Relaxed structures: amorphous SiO2/HfO2 with an oxide layer of 75% Ba and 25% Tl

Each slab has the added oxide between SiO2 below and HfO2 above. Learned potentials melted, quenched and relaxed it. DFT then relaxed only its middle, for up to 12 steps.

A slab (Ba6Hf24O103Si24Tl2), relaxed in r2SCAN:
159
Lattice="10.5 0 0 0 10.5 0 0 0 30" pbc="T T F"
O 0.125 0.099 5.4
O 0.422 7.996 5.458
O 2.744 9.601 5.607
O 8.546 9.056 5.704
O 8.246 1.367 5.825
Si 1.164 9.407 5.866
O 7.656 3.997 6.009
O 8.871 6.288 5.967
Si 9.131 0.048 6.107
Si 9.46 7.758 6.188
O 6.388 6.367 6.544
O 4.395 0.877 6.557
O 4.925 8.612 6.622
Si 7.702 5.45 6.743
Si 7.792 2.586 6.814
Si 3.871 9.848 6.792
O 3.899 6.18 7.264
Si 5.206 7.167 7.305
O 3.931 3.467 7.368
O 6.352 2.299 7.468
O 1.158 9.436 7.478
Si 4.771 2.083 7.6
O 9.299 10.493 7.736
O 9.624 7.905 7.823
O 8.867 2.793 8.025
Si 3.706 4.853 8.2
O 7.91 5.144 8.349
Si 10.282 9.322 8.284
O 3.472 9.816 8.38
O 2.251 5.004 8.899
O 5.641 7.363 8.87
O 4.45 1.598 9.113
Si 8.786 3.986 9.136
O 10.251 4.668 9.138
O 4.955 4.843 9.291
Si 4.295 0.013 9.605
O 0.121 9.729 9.768
O 5.831 10.146 9.949
Si 1.089 4.585 9.966
Si 5.537 6.216 10.02
O 1.248 3.085 10.625
O 8.312 3.711 10.593
O 8.272 10.08 10.781
O 6.918 6.139 10.854
O 3.495 10.396 11.023
Si 6.856 0.238 11.099
O 6.934 1.883 11.106
O 10.004 7.916 11.083
O 1.111 5.69 11.177
O 4.372 6.339 11.152
Si 9.809 9.701 11.227
O 2.112 8.193 11.385
Ba 4.093 2.974 11.638
Si 0.837 7.238 11.624
O 0.141 0.659 11.663
Si 0.558 2.176 11.915
Si 8.007 2.885 12.055
Si 3.037 9.287 12.178
O 9.7 2.961 12.42
Si 7.223 5.862 12.43
O 6.207 10.428 12.558
O 7.285 4.266 12.751
Si 4.386 6.69 12.755
O 4.209 8.31 12.819
O 9.461 9.345 12.902
O 1.726 2.473 13.009
O 8.51 6.626 13.012
O 5.91 6.34 13.278
O 0.528 7.167 13.267
O 7.708 1.917 13.439
O 2.377 9.967 13.445
O 3.347 5.812 13.589
Si 9.494 7.855 13.563
Si 6.346 1.031 13.797
O 5.044 2.035 13.789
Ba 0.593 4.615 14.162
Tl 2.78 1.288 14.842
Tl 9.165 0.308 15.12
O 9.34 8.013 15.122
O 6.622 0.254 15.162
Ba 2.585 7.973 15.292
Ba 5.544 4.472 15.504
O 4.696 6.936 16.258
O 10.357 4.489 16.509
O 6.382 2.753 17.191
O 1.269 7.306 17.284
Ba 9.113 7.005 17.361
Ba 5.724 0.342 17.504
O 6.365 5.336 17.961
Hf 5.232 6.95 18.09
Hf 0.014 3.748 18.274
O 1.587 2.546 18.382
O 6.709 8.362 18.371
O 9.033 2.374 18.595
Hf 7.069 3.553 18.783
O 3.731 8.359 18.753
O 3.654 5.672 18.904
O 8.725 4.857 18.981
Hf 2.004 6.961 18.987
O 3.941 1.577 19.364
O 9.115 8.678 19.43
O 0.591 5.589 19.493
O 6.961 1.628 19.837
Hf 1.994 1.993 20.189
O 1.466 8.503 20.172
O 5.62 3.712 20.337
Hf 7.178 8.502 20.293
O 0.336 0.631 20.395
Hf 9.053 1.772 20.531
O 0.191 3.239 20.546
O 5.595 7.092 20.466
O 5.615 9.92 20.576
Hf 4.371 5.223 20.725
Hf 3.846 8.807 20.694
Hf 5.19 1.586 20.785
Hf 9.539 5.151 20.767
Hf 10.284 9.259 20.826
O 3.034 0.108 21.246
O 3.061 3.522 21.187
O 3.103 6.902 21.241
O 8.418 6.92 21.219
O 8.283 3.557 21.253
O 8.39 10.342 21.252
O 4.35 1.733 22.852
O 9.602 1.734 22.863
O 4.35 5.24 22.857
O 9.601 5.236 22.864
O 4.349 8.732 22.854
O 9.602 8.731 22.863
O 1.823 1.733 23.049
O 1.82 5.236 23.044
O 1.82 8.73 23.05
O 7.074 1.734 23.053
O 7.075 5.235 23.054
O 7.074 8.734 23.056
Hf 2.939 3.485 23.331
Hf 8.192 3.484 23.344
Hf 2.94 6.984 23.336
Hf 8.192 6.986 23.347
Hf 2.938 10.482 23.333
Hf 8.19 10.484 23.346
Hf 0.357 1.732 24.444
Hf 5.6 1.733 24.438
Hf 0.358 5.233 24.445
Hf 5.604 5.234 24.441
Hf 0.355 8.731 24.448
Hf 5.599 8.733 24.442
O 4.307 3.485 24.806
O 9.562 3.484 24.818
O 4.306 6.992 24.815
O 9.559 6.989 24.824
O 4.307 10.485 24.806
O 9.563 10.485 24.817
O 1.505 3.486 24.861
O 6.748 3.484 24.865
O 1.504 6.979 24.868
O 6.748 6.982 24.869
O 1.505 10.48 24.867
O 6.749 10.484 24.869

A slab (Ba6Hf24O103Si24Tl2), relaxed in r2SCAN:
159
Lattice="10.5 0 0 0 10.5 0 0 0 30" pbc="T T F"
O 7.008 1.477 5.484
O 7.602 4.289 5.517
O 7.91 9.407 5.569
O 3.692 1.853 5.684
O 8.846 6.849 5.742
O 3.615 4.779 5.785
O 2.352 7.379 5.86
O 5.194 10.15 5.888
O 0.074 8.82 6.092
Si 6.789 10.482 6.128
O 2.514 9.981 6.186
Si 7.038 2.917 6.254
Si 9.007 8.393 6.295
Si 3.836 0.393 6.438
Si 3.943 3.288 6.439
Si 7.943 5.652 6.389
Si 2.973 6.073 6.607
Si 1.629 8.667 6.58
O 6.534 6.389 6.701
O 5.534 3.272 6.794
O 8.116 2.613 7.42
O 1.665 5.462 7.358
O 4.109 6.675 7.613
O 2.869 3.189 7.668
O 6.96 10.434 7.749
O 8.678 5.124 7.753
O 8.649 8.45 7.893
O 3.984 0.674 8.043
O 0.127 3.354 7.972
Si 5.672 6.67 8.033
Si 1.584 4.051 8.136
O 1.655 8.47 8.207
Si 9.042 3.619 8.268
O 6.181 8.06 8.728
Si 7.398 9.168 8.669
O 5.913 5.393 9.001
Si 3.55 0.557 9.585
O 1.879 4.46 9.669
Si 1.625 8.771 9.805
O 8.841 3.699 9.875
O 2.17 10.287 9.859
O 3.206 2.012 10.182
O 7.829 9.553 10.155
O 9.365 1.287 10.335
O 4.796 10.487 10.461
Si 5.608 5.085 10.568
O 2.69 7.856 10.576
O 0.207 8.652 10.621
O 5.254 3.504 10.664
O 4.23 5.891 10.898
Si 9.484 2.777 11.044
Si 8.332 0.286 11.092
Si 1.702 4.336 11.243
Si 4.022 2.749 11.343
O 0.465 3.341 11.476
O 6.96 0.957 11.61
O 6.724 5.389 11.65
Si 3.086 6.746 11.681
Si 5.447 0.415 11.911
O 1.694 5.821 11.901
O 2.93 3.661 12.096
Si 10.359 8.955 12.212
O 9.175 10.125 12.297
O 4.635 1.745 12.452
O 8.858 2.616 12.48
Ba 6.374 7.595 12.765
O 9.495 7.739 12.927
O 1.09 9.502 13.03
O 5.384 9.795 12.993
O 3.694 7.215 13.063
Ba 7.233 3.772 13.711
Ba 0.35 1.309 14.012
Tl 3.289 9.24 14.363
O 8.33 6.094 14.544
Si 9.013 7.57 14.506
O 7.789 8.582 14.995
Ba 0.673 5.366 15.104
Tl 4.095 4.652 15.285
O 9.513 3.344 15.423
O 10.242 7.768 15.493
O 2.187 3.364 15.706
O 9.04 0.6 16.059
O 3.051 6.963 16.143
O 1.478 0.594 16.305
O 6.885 2.968 16.523
Hf 7.867 9.68 16.669
O 6.23 0.198 16.792
Hf 8.805 2.418 16.904
Ba 7.609 5.835 17.072
Hf 1.89 2.191 17.215
Ba 1.206 8.681 17.307
Si 3.866 6.776 17.511
O 10.425 5.466 17.628
Hf 5.665 1.894 17.724
O 5.452 7.282 17.723
O 3.858 5.169 17.819
O 3.715 1.841 17.982
O 8.592 8.308 18.045
O 0.022 2.357 18.079
O 8.393 0.821 18.703
O 8.462 3.883 18.722
O 3.281 7.67 18.749
O 5.7 3.703 18.967
O 1.886 3.839 19.189
Hf 10.458 4.454 19.216
O 1.712 0.466 19.268
O 5.582 0.715 19.328
Hf 10.316 0.924 19.647
Hf 3.769 4.255 19.663
O 7.027 6.346 19.837
Hf 5.174 7.69 19.777
Hf 3.588 0.679 19.99
Hf 8.515 7.735 19.995
Hf 7.211 4.168 20.235
O 6.841 8.941 20.174
Hf 7.277 0.459 20.356
O 9.723 6.007 20.424
O 4.499 5.914 20.537
O 9.552 9.619 20.471
O 4.072 2.475 20.622
O 10.002 2.543 20.599
O 4.287 9.404 20.569
O 7.025 2.354 20.827
O 3.118 0.717 22.181
O 8.367 0.7 22.18
O 3.118 4.211 22.174
O 8.367 4.2 22.175
O 3.117 7.719 22.177
O 8.367 7.703 22.178
O 0.397 0.71 22.376
O 5.647 0.708 22.373
O 0.397 4.207 22.376
O 5.647 4.208 22.37
O 0.395 7.712 22.378
O 5.647 7.711 22.372
Hf 4.531 2.458 22.659
Hf 9.783 2.457 22.662
Hf 4.535 5.96 22.656
Hf 9.785 5.957 22.661
Hf 4.53 9.46 22.663
Hf 9.781 9.46 22.665
Hf 1.867 0.713 23.767
Hf 7.116 0.703 23.765
Hf 1.872 4.21 23.762
Hf 7.12 4.203 23.76
Hf 1.869 7.713 23.764
Hf 7.118 7.703 23.763
O 3.165 2.466 24.136
O 8.412 2.451 24.133
O 8.417 5.947 24.133
O 3.168 5.963 24.128
O 8.412 9.448 24.139
O 3.163 9.464 24.138
O 0.722 2.462 24.192
O 5.971 2.456 24.187
O 0.727 5.962 24.187
O 5.974 5.956 24.184
O 0.72 9.465 24.194
O 5.97 9.456 24.191

A slab (Ba6Hf24O103Si24Tl2), relaxed in r2SCAN:
159
Lattice="10.5 0 0 0 10.5 0 0 0 30" pbc="T T F"
O 0.666 5.363 5.4
O 9.705 2.914 5.482
O 4.953 0.424 5.84
O 2.442 7.147 5.769
O 10.183 0.298 5.909
O 7.594 1.298 5.92
O 0.193 8.203 6.006
O 2.316 9.972 6.006
Si 10.303 4.247 6.215
O 4.221 5.457 6.248
Si 0.956 6.766 6.223
Si 9.18 1.547 6.258
O 5.508 2.968 6.376
Si 6.073 1.426 6.522
O 6.653 5.391 6.513
O 4.506 8.368 6.468
Si 0.749 9.684 6.472
Si 3.874 9.891 6.543
O 9.153 5.271 6.674
Si 3.725 6.947 6.705
Si 5.353 4.503 6.893
O 0.578 3.699 7.537
Si 7.882 5.614 7.519
O 0.909 6.389 7.822
O 9.308 1.839 7.857
O 6.154 0.969 8.088
O 0.769 9.697 8.105
O 3.804 10.355 8.107
O 7.91 7.113 8.169
O 3.369 6.848 8.302
O 5.13 4.514 8.514
Si 10.492 2.656 8.632
O 7.689 4.542 8.74
O 1.204 1.643 9.01
Si 2.011 6.292 9.008
Si 4.909 0.551 9.057
Si 0.777 0.13 9.387
Si 6.322 4.613 9.616
O 2.245 4.841 9.721
Si 7.711 7.094 9.82
O 4.36 1.84 9.866
O 9.755 0.238 9.986
O 9.911 3.327 9.967
O 1.526 7.24 10.243
O 5.464 10.07 10.204
O 6.404 6.133 10.253
O 7.45 8.545 10.384
O 9.021 6.467 10.533
O 1.753 10.047 10.517
O 6.229 3.491 10.747
Si 4.947 2.542 11.234
Si 2.494 4.447 11.288
Si 6.542 9.554 11.287
Si 9.307 0.354 11.528
Si 10.166 3.315 11.561
O 3.858 3.715 11.614
O 7.735 0.14 11.763
O 1.242 3.582 11.829
Si 1.579 7.056 11.853
O 2.65 5.858 12.138
Si 9.193 6.105 12.132
Si 1.42 9.871 12.087
O 9.773 1.827 12.156
O 9.259 4.452 12.232
O 10.277 9.786 12.305
O 5.264 1.647 12.471
O 0.187 6.644 12.526
O 2.059 8.44 12.561
O 5.887 8.941 12.599
O 1.934 0.603 12.927
O 8.065 6.637 13.074
Ba 5.625 6.472 13.234
Ba 4.149 0.499 14.43
Hf 0.566 1.355 14.375
Ba 7.407 9.883 14.65
O 0.155 3.193 14.751
O 9.65 0.289 15.073
Tl 8.404 3.948 15.188
O 2.01 1.122 15.61
O 6.342 6.846 15.686
Ba 0.417 7.988 16.088
Tl 3.921 7.823 16.263
O 8.452 8.464 16.295
O 5.815 0.712 16.42
Ba 2.059 3.532 16.558
O 8.847 5.947 16.639
Si 7.657 7.103 16.608
O 2.225 6.188 16.708
Ba 9.155 0.585 17.731
O 7.204 7.096 18.219
Hf 5.416 0.501 18.342
O 3.684 1.849 18.33
O 0.776 1.977 18.28
O 0.704 9.668 18.311
O 3.781 9.751 18.376
O 0.407 4.581 18.491
O 3.949 4.577 18.492
O 0.335 7.063 18.47
O 4.064 7.092 18.456
O 7.085 9.851 18.475
O 7.355 4.573 18.586
Hf 9.198 5.779 18.779
Hf 2.146 5.975 18.751
Hf 2.129 0.599 18.871
Hf 5.631 5.806 18.973
O 5.885 2.085 19.584
O 9.066 2.174 19.771
Hf 0.404 3.138 19.962
Hf 3.866 3.168 19.965
Hf 0.314 8.517 19.971
Hf 3.941 8.489 20.043
Hf 7.377 8.615 20
Hf 7.457 3.231 20.093
O 9.001 7.302 20.077
O 2.162 7.377 20.176
O 5.715 7.273 20.328
O 2.158 2.017 20.384
O 2.187 4.554 20.388
O 9.15 9.766 20.437
O 5.579 4.509 20.525
O 9.191 4.603 20.487
O 2.149 9.847 20.495
O 5.507 9.858 20.464
O 0.379 3.418 22.142
O 3.882 3.415 22.137
O 7.38 3.419 22.136
O 0.388 8.668 22.123
O 3.882 8.666 22.134
O 7.381 8.669 22.127
O 0.385 0.698 22.32
O 3.886 0.694 22.333
O 7.383 0.696 22.328
O 0.387 5.943 22.326
O 3.884 5.943 22.327
O 7.385 5.946 22.325
Hf 2.135 4.827 22.62
Hf 5.635 4.829 22.616
Hf 9.133 4.831 22.621
Hf 2.134 10.08 22.612
Hf 5.635 10.081 22.618
Hf 9.134 10.084 22.606
Hf 0.383 2.163 23.722
Hf 3.885 2.166 23.722
Hf 7.385 2.167 23.72
Hf 0.387 7.42 23.71
Hf 3.886 7.414 23.717
Hf 7.386 7.419 23.712
O 2.131 1.017 24.141
O 5.637 1.018 24.148
O 9.136 1.019 24.138
O 2.134 3.459 24.096
O 5.632 3.46 24.091
O 9.128 3.463 24.098
O 2.137 6.269 24.142
O 5.635 6.267 24.14
O 9.136 6.274 24.14
O 2.129 8.712 24.087
O 5.638 8.709 24.09
O 9.136 8.714 24.077

A slab (Ba6Hf24O103Si24Tl2), relaxed in r2SCAN:
159
Lattice="10.5 0 0 0 10.5 0 0 0 30" pbc="T T F"
O 9.567 7.525 5.273
O 6.724 8.22 5.251
O 1.742 6.793 5.729
O 4.538 7.1 5.772
Si 8.147 7.855 6.041
Si 5.357 8.448 6.19
Si 0.199 6.823 6.251
O 7.968 3.675 6.421
O 10.166 5.298 6.5
Si 3.17 6.574 6.501
O 4.016 9.436 6.532
O 6.979 1.038 6.713
O 5.403 3.307 6.701
O 3.407 5.007 6.752
O 8.493 9.266 6.823
O 7.877 6.436 6.885
Si 6.842 2.643 7.049
Si 8.683 5.002 7.107
O 6.141 8.973 7.547
Si 7.304 10.127 7.534
Si 4.506 4.257 7.668
O 0.11 7.643 7.653
O 3.148 7.397 7.905
Si 3.329 9.028 7.98
O 1.824 9.548 8.23
O 5.345 5.358 8.581
O 6.963 2.756 8.659
O 3.683 3.305 8.679
O 8.854 4.557 8.68
Si 0.592 8.653 8.817
O 7.638 0.006 9.061
O 9.391 1.949 9.306
O 4.172 9.455 9.296
O 10.077 9.801 9.3
Si 8.288 3.21 9.523
Si 9.004 0.405 9.773
Si 5.585 5.777 10.134
O 1.206 7.968 10.123
Si 3.652 3.537 10.339
O 4.943 7.207 10.31
O 7.147 5.678 10.612
Si 4.888 8.768 10.652
O 2.049 3.52 10.802
O 4.466 4.838 10.882
O 6.473 9.078 10.863
O 7.451 3.03 10.95
O 9.716 4.404 11.001
O 9.479 7.006 11.044
O 4.603 2.408 11.063
O 8.72 0.086 11.339
Ba 1.999 10.482 11.37
Si 8.579 5.683 11.498
Si 0.538 7.306 11.466
Si 0.797 4.361 11.566
O 1.312 5.882 11.649
Si 6.138 2.411 11.742
O 3.967 9.12 11.899
Si 7.245 10.054 11.889
O 6.313 0.845 11.955
O 0.795 8.286 12.682
O 8.374 5.7 13.043
O 0.669 3.802 13.067
O 6.261 3.048 13.234
O 0.89 1.252 13.335
O 7.389 9.351 13.326
O 8.905 2.643 13.776
Si 10.496 2.563 13.868
Si 7.368 2.578 14.401
Ba 9.395 7.496 14.525
Ba 3.375 8.372 14.48
O 3.197 2.117 14.75
O 7.211 1.012 14.758
Si 1.834 1.324 14.822
Si 6.833 9.914 14.836
O 5.283 9.73 15.111
O 0.608 2.395 15.376
O 1.933 10.379 15.481
Ba 4.512 4.098 15.635
O 7.064 3.482 15.669
O 7.799 9.105 15.834
O 9.773 5.804 16.514
O 4.738 6.862 16.477
O 1.985 7.034 16.741
Tl 9.216 3.51 17.088
Ba 3.288 0.639 17.702
Tl 7.034 0.944 17.784
O 3.372 3.215 17.788
Ba 7.197 7.628 17.789
Hf 0.468 6.48 17.854
Hf 3.61 7.277 17.966
O 9.842 8.066 18.076
O 4.62 8.84 18.703
O 4.277 5.79 19.087
O 1.74 7.909 19.312
O 1.139 0.305 19.364
O 1.476 5.326 19.389
O 8.278 2.146 19.452
Hf 3.138 4.022 19.497
O 8.444 5.405 19.524
O 8.537 9.823 19.548
Hf 10.471 9.168 19.627
O 5.126 0.724 19.753
O 4.997 3.8 20.387
O 6.454 7.441 20.63
O 2.824 2.397 20.689
Hf 4.909 9.262 20.685
Hf 8.45 3.672 20.77
Hf 8.339 0.726 20.974
Hf 5.09 5.899 21.011
Hf 1.788 6.681 20.988
O 10.284 7.556 20.964
Hf 1.212 1.265 21.113
Hf 8.473 6.601 21.113
O 3.703 7.556 21.091
Hf 5.02 1.959 21.235
O 10.032 2.313 21.206
O 6.973 2.344 21.534
O 3.107 5.133 21.531
O 10.226 10.236 21.537
O 9.851 5.009 21.599
O 6.945 5.06 21.605
O 6.628 10.125 21.585
O 3.362 10.291 21.563
O 1.456 0.993 23.192
O 4.968 0.994 23.189
O 8.461 0.999 23.189
O 1.465 6.242 23.184
O 4.96 6.244 23.186
O 8.46 6.247 23.183
O 1.462 3.713 23.38
O 4.961 3.715 23.376
O 8.461 3.72 23.384
O 1.459 8.965 23.381
O 4.96 8.966 23.385
O 8.46 8.97 23.38
Hf 3.211 4.831 23.667
Hf 6.71 4.833 23.666
Hf 10.212 4.831 23.666
Hf 3.21 10.079 23.672
Hf 6.71 10.085 23.674
Hf 10.21 10.085 23.673
Hf 1.46 2.246 24.774
Hf 4.962 2.247 24.771
Hf 8.461 2.247 24.775
Hf 1.459 7.492 24.77
Hf 4.96 7.494 24.773
Hf 8.459 7.497 24.768
O 3.213 0.95 25.141
O 6.715 0.952 25.149
O 10.208 0.951 25.149
O 3.211 6.198 25.142
O 6.71 6.201 25.141
O 10.213 6.201 25.138
O 3.211 3.392 25.197
O 6.708 3.395 25.195
O 10.212 3.394 25.198
O 3.207 8.641 25.2
O 6.711 8.643 25.198
O 10.209 8.642 25.197

A slab (Ba6Hf24O103Si24Tl2), relaxed in r2SCAN:
159
Lattice="10.5 0 0 0 10.5 0 0 0 30" pbc="T T F"
O 8.241 4.316 5.422
O 0.232 5.026 5.541
O 5.349 4.508 5.554
O 10.277 2.437 5.944
O 2.716 5.594 5.955
O 0.695 7.567 6.012
Si 9.689 3.949 6.128
Si 6.854 4.629 6.237
O 0.072 10.287 6.19
O 8.18 1.117 6.384
Si 1.188 6.043 6.359
O 2.595 9.152 6.371
Si 3.985 4.705 6.48
O 5.634 1.477 6.604
Si 9.772 1.103 6.742
O 3.477 3.138 6.719
O 6.851 6.189 6.746
Si 0.996 9.025 6.678
O 5.046 8.304 7.183
Si 7.044 1.832 7.299
Si 4.295 1.884 7.416
O 6.988 3.467 7.388
Si 3.743 9.258 7.52
O 3.729 0.395 7.733
O 4.532 5.652 7.731
Si 5.669 6.847 7.686
O 9.613 4.097 7.755
O 0.929 5.877 7.97
O 0.747 9.041 8.289
O 9.845 1.242 8.393
O 7.288 1.22 8.795
O 4.702 2.615 8.8
Si 10.188 5.199 8.793
O 3.22 8.6 8.913
O 8.946 6.193 9.078
O 6.398 7.083 9.111
Si 8.707 1.345 9.572
Si 1.74 8.97 9.568
Si 7.742 6.733 10.007
O 2.659 3.453 10.139
O 0.333 4.606 10.123
Si 4.309 3.35 10.185
O 4.974 4.752 10.321
O 8.935 0.099 10.543
O 1.089 7.79 10.507
O 8.358 8.134 10.473
O 8.724 2.627 10.56
O 2.132 10.152 10.62
Si 1.365 3.717 11.012
Ba 3.97 6.738 10.998
O 7.348 5.858 11.277
O 0.588 2.404 11.549
O 4.619 2.402 11.461
Si 8.562 9.358 11.46
O 4.524 9.614 11.837
Si 9.506 2.684 12.014
Si 0.68 8.05 12.086
Si 2.925 9.998 12.092
O 9.948 9.099 12.332
O 7.225 9.479 12.328
O 1.674 4.646 12.36
O 9.573 4.247 12.561
O 6.646 3.684 12.706
Si 6.713 5.352 12.716
O 2.093 8.62 12.686
O 0.155 6.709 12.774
Si 5.398 2.612 12.864
Si 5.788 9.994 12.9
O 5.24 5.991 12.954
O 5.972 1.093 13.139
O 2.761 0.612 13.17
O 9.08 1.742 13.201
Si 0.292 5.126 13.175
O 7.63 5.816 13.957
O 4.581 3.022 14.171
O 5.449 9.31 14.289
Ba 0.507 0.523 14.41
O 0.402 5.047 14.757
Tl 5.494 7.045 15.083
Ba 7.964 3.335 15.302
Ba 2.949 4.476 15.367
Ba 4.158 0.766 15.481
Ba 9.169 6.944 15.637
O 2.052 2.201 15.97
O 0.509 8.785 16.097
Tl 8.194 10.438 16.279
O 9.878 1.704 16.468
O 6.382 1.613 16.691
O 7.017 5.275 16.879
Hf 0.978 2.158 17.573
O 1.707 0.22 18.01
O 2.213 4.084 17.957
Hf 0.74 8.881 17.987
O 1.949 7.049 18.145
O 4.447 0.083 18.22
O 9.915 7.006 18.239
O 4.614 7.13 18.237
O 9.578 10.069 18.225
O 10.115 3.804 18.25
O 5.022 3.654 18.408
Hf 6.043 5.548 18.492
Hf 5.877 1.725 18.553
Hf 0.853 5.436 18.681
Hf 5.606 8.891 18.665
O 7.106 7.558 18.804
O 6.884 10.346 19.174
O 7.631 2.209 19.312
O 2.102 2.111 19.604
Hf 2.988 0.303 19.714
O 7.568 5.178 19.744
Hf 8.748 0.233 19.838
Hf 8.908 3.608 19.844
Hf 3.404 3.706 19.75
Hf 8.715 7.037 19.844
Hf 3.223 7.142 19.814
O 2.143 8.94 19.822
O 2.148 5.389 20.182
O 4.559 1.84 20.273
O 9.914 1.839 20.344
O 10.016 5.419 20.337
O 4.658 5.451 20.289
O 4.683 8.786 20.333
O 9.559 8.842 20.383
O 3.43 0.123 21.969
O 8.68 0.125 21.972
O 3.432 3.629 21.971
O 8.682 3.622 21.971
O 3.431 7.124 21.971
O 8.681 7.126 21.971
O 0.707 0.123 22.167
O 5.961 0.125 22.168
O 0.712 3.624 22.167
O 5.96 3.624 22.169
O 0.709 7.12 22.168
O 5.96 7.126 22.166
Hf 4.848 1.873 22.451
Hf 10.096 1.874 22.453
Hf 4.846 5.375 22.454
Hf 10.096 5.371 22.454
Hf 4.846 8.875 22.453
Hf 10.095 8.871 22.453
Hf 2.182 0.122 23.554
Hf 7.434 0.124 23.558
Hf 2.184 3.623 23.557
Hf 7.434 3.623 23.558
Hf 2.183 7.121 23.557
Hf 7.432 7.124 23.556
O 3.48 1.875 23.922
O 8.731 1.877 23.929
O 3.48 5.377 23.929
O 8.728 5.375 23.926
O 3.481 8.873 23.928
O 8.731 8.874 23.929
O 1.039 1.874 23.98
O 6.288 1.873 23.983
O 1.037 5.372 23.983
O 6.287 5.375 23.981
O 1.039 8.872 23.977
O 6.289 8.876 23.98

A slab (Ba6Hf24O103Si24Tl2), relaxed in r2SCAN:
159
Lattice="10.5 0 0 0 10.5 0 0 0 29" pbc="T T F"
O 6.974 1.133 5.025
O 1.548 0.157 5.25
O 4.211 0.313 5.206
O 9.504 0.503 5.215
O 8.792 3.213 5.215
Si 8.408 1.641 5.614
O 10.424 8.464 5.743
Si 5.689 0.572 5.876
Si 2.854 0.858 5.922
O 9.564 5.928 5.863
Si 0.152 10.073 5.909
O 3.076 2.492 5.997
O 7.142 5.053 6.142
Si 8.686 4.574 6.16
O 6.045 9.573 6.37
Si 9.586 7.378 6.64
O 8.088 7.968 6.74
O 4.683 4.481 6.759
O 5.433 1.809 6.913
Si 4.251 2.934 7.058
O 8.391 1.663 7.249
Si 5.97 5.375 7.206
O 5.741 6.997 7.285
Si 6.633 8.383 7.283
O 2.651 0.529 7.532
O 0.215 10.229 7.544
O 0.504 2.255 7.587
O 9.149 4.119 7.654
Si 9.465 2.589 8.051
Si 1.196 0.878 8.166
O 10.138 7.206 8.174
O 1.922 5.351 8.452
O 3.826 2.789 8.598
O 6.43 4.784 8.642
O 6.766 9.087 8.725
Si 0.992 6.626 8.994
Si 2.83 4.136 9.188
O 2.034 7.851 9.267
O 1.189 0.762 9.715
O 9.327 2.503 9.654
O 4.324 9.212 9.836
O 4.114 4.88 9.897
Si 5.667 4.398 10.046
Si 5.938 9.285 10.117
O 1.903 3.421 10.206
O 5.878 2.819 10.44
O 0.383 6.214 10.46
Si 2.979 8.456 10.476
O 6.315 0.288 10.642
Tl 10.296 9.702 10.795
Ba 3.226 1.256 10.969
Si 9.439 2.877 11.24
O 8.556 7.125 11.347
O 6.288 8.193 11.253
Si 6.568 1.692 11.412
O 9.171 4.507 11.45
O 6.174 5.165 11.365
O 3.55 7.233 11.386
O 2.214 9.442 11.452
Si 9.695 6.034 11.565
O 8.077 2.082 11.801
O 0.115 2.43 12.191
Ba 2.012 4.644 12.299
Si 7.444 7.796 12.352
O 5.787 1.52 12.841
Si 5.869 5.366 12.942
O 3.642 2.914 12.996
Si 3.705 7.405 13.016
O 10.349 6.282 13.05
O 7.879 9.029 13.222
O 4.417 5.943 13.327
O 6.979 6.498 13.346
O 2.222 7.125 13.602
O 4.417 8.648 13.672
Si 4.947 2.576 13.849
O 5.973 3.958 13.795
O 0.34 8.897 13.991
Ba 9.674 0.699 14.052
Si 0.664 7.352 14.089
Ba 2.515 9.988 15.018
Ba 6.3 9.992 14.988
O 4.686 1.848 15.249
Tl 2.002 3.813 15.349
O 7.914 1.68 15.55
Ba 8.122 4.218 15.457
O 0.619 6.725 15.549
O 1.04 1.59 15.572
O 9.706 0.434 17.339
O 2.798 0.505 17.335
O 6.135 0.479 17.332
O 9.434 5.659 17.328
O 6.236 5.758 17.296
O 2.751 8.281 17.274
O 6.186 8.263 17.346
O 2.747 3.024 17.414
O 6.261 3.04 17.375
O 9.668 2.997 17.368
O 2.757 5.776 17.357
O 9.599 8.17 17.468
Hf 0.903 1.637 17.579
Hf 7.968 1.616 17.589
Hf 0.893 6.921 17.566
Hf 4.492 1.736 17.663
Hf 4.448 6.9 17.774
Hf 7.91 6.937 17.89
Hf 6.209 4.318 18.927
Hf 9.657 4.296 18.923
Hf 2.661 4.366 18.921
Hf 2.708 9.598 18.882
Hf 6.177 9.621 18.916
Hf 9.718 9.585 18.895
O 0.886 5.461 18.994
O 0.98 0.191 19.081
O 7.931 0.17 19.09
O 4.455 0.249 19.152
O 4.469 5.475 19.18
O 4.476 2.937 19.327
O 7.956 2.929 19.342
O 0.936 2.956 19.326
O 7.893 5.489 19.292
O 0.984 8.17 19.285
O 4.432 8.177 19.342
O 7.885 8.199 19.421
O 2.686 4.082 21.033
O 6.197 4.08 21.036
O 9.694 4.081 21.037
O 2.689 9.329 21.028
O 6.198 9.329 21.03
O 9.692 9.33 21.029
O 2.688 1.553 21.228
O 6.194 1.552 21.226
O 9.69 1.553 21.231
O 2.692 6.801 21.229
O 6.19 6.8 21.225
O 9.689 6.801 21.229
Hf 0.939 2.668 21.52
Hf 4.441 2.666 21.512
Hf 7.942 2.67 21.518
Hf 0.94 7.916 21.511
Hf 4.442 7.916 21.513
Hf 7.941 7.918 21.511
Hf 2.689 0.077 22.615
Hf 6.192 0.081 22.615
Hf 9.69 0.078 22.616
Hf 2.689 5.33 22.62
Hf 6.19 5.332 22.619
Hf 9.69 5.331 22.622
O 0.939 1.224 23.046
O 4.441 1.225 23.038
O 7.94 1.227 23.045
O 0.942 4.034 22.996
O 4.437 4.035 22.984
O 7.945 4.035 22.995
O 0.939 6.477 23.043
O 4.442 6.478 23.046
O 7.936 6.479 23.043
O 0.943 9.281 22.985
O 4.442 9.284 22.984
O 7.944 9.284 22.986
